Tetragonal HfSe4 from first principles

This crystal was derived from HfTe4 (P4/mcc; itself a constructed crystal) by replacing Te by Se.

Our DFT code relaxed the cell in r2SCAN, with our DFT code's soft PAW datasets, plane waves to 500 eV, Gaussian smearing of 0.1 eV. A copy was also relaxed with PBEsol (our DFT code), the machine-learned potential PET-OMAD-S and the hybrid HISS (our DFT code).

Computing times, on virtual CPUs of a shared AMD EPYC server
Method | k-points | One run
r2SCAN (our DFT code) | 5×5×4 | 41 s on 1 CPU
r2SCAN (GPAW) | 5×5×4 | not given
PBEsol (our DFT code) | 5×5×4 | 23 s on 1 CPU
r2SCAN+SOC (our DFT code) | 5×5×4 | 52 s on 2 CPUs
r2SCAN-L (VASP) | 5×5×4 | not given
HSE06 (our DFT code) | 5×5×4 | 37 s on 6 CPUs
HISS (our DFT code) | 5×5×4 | 37 s on 6 CPUs
PET-OMAD-S | n/a | under 1 s on 1 CPU
One run is the wall time to compute the 10-atom cell from scratch, at fixed geometry with those k-points, plus any analysis of its bands, orbitals and charges, which differs between methods.

HISS tends to make a metal's bands too wide and its moments too large, so a GGA is often nearer to measurement. HISS is a doubly range-separated hybrid on PBE, with exact exchange only at middle range. The density of states is a broadened average over interpolated bands, and can be 20% or more from the value at the Fermi level itself.

The crystal is tetragonal (P4/mcc). Its primitive cell in POSCAR format:
HfSe4
1.0
5.9943 0 0
0 5.9943 0
0 0 6.9163
Se Hf
8 2
Direct
0.1268 0.3375 0
0.8732 0.6625 0
0.6625 0.1268 0
0.3375 0.8732 0
0.1268 0.6625 0.5
0.8732 0.3375 0.5
0.6625 0.8732 0.5
0.3375 0.1268 0.5
0 0 0.25
0 0 0.75

At 0 K, PBEsol finds no imaginary vibration at the zone centre.

Property | Method and value
Formation energy (eV/atom) | r2SCAN gives −0.857, PBEsol gives −0.786, PET-OMAD-S gives −0.823
Volume per atom (Å³) | r2SCAN gives 24.85, PBEsol gives 23.73, PET-OMAD-S gives 23.64, HISS gives 24.28
Bulk modulus (GPa) | r2SCAN gives 44, PBEsol gives 38, PET-OMAD-S gives 42
Density of states within 0.4 eV of E_F (states/eV per atom) | r2SCAN gives 0.11, PBEsol gives 0.18, HISS gives 0.07
Shear modulus (GPa) | r2SCAN gives 34, PBEsol gives 34, PET-OMAD-S gives 36
Debye temperature from elasticity (K) | r2SCAN gives 254, PBEsol gives 252, PET-OMAD-S gives 260

It has no band gap in r2SCAN, and the states at the Fermi level are mainly Se p and Hf d. It has none in HSE06 or HISS either.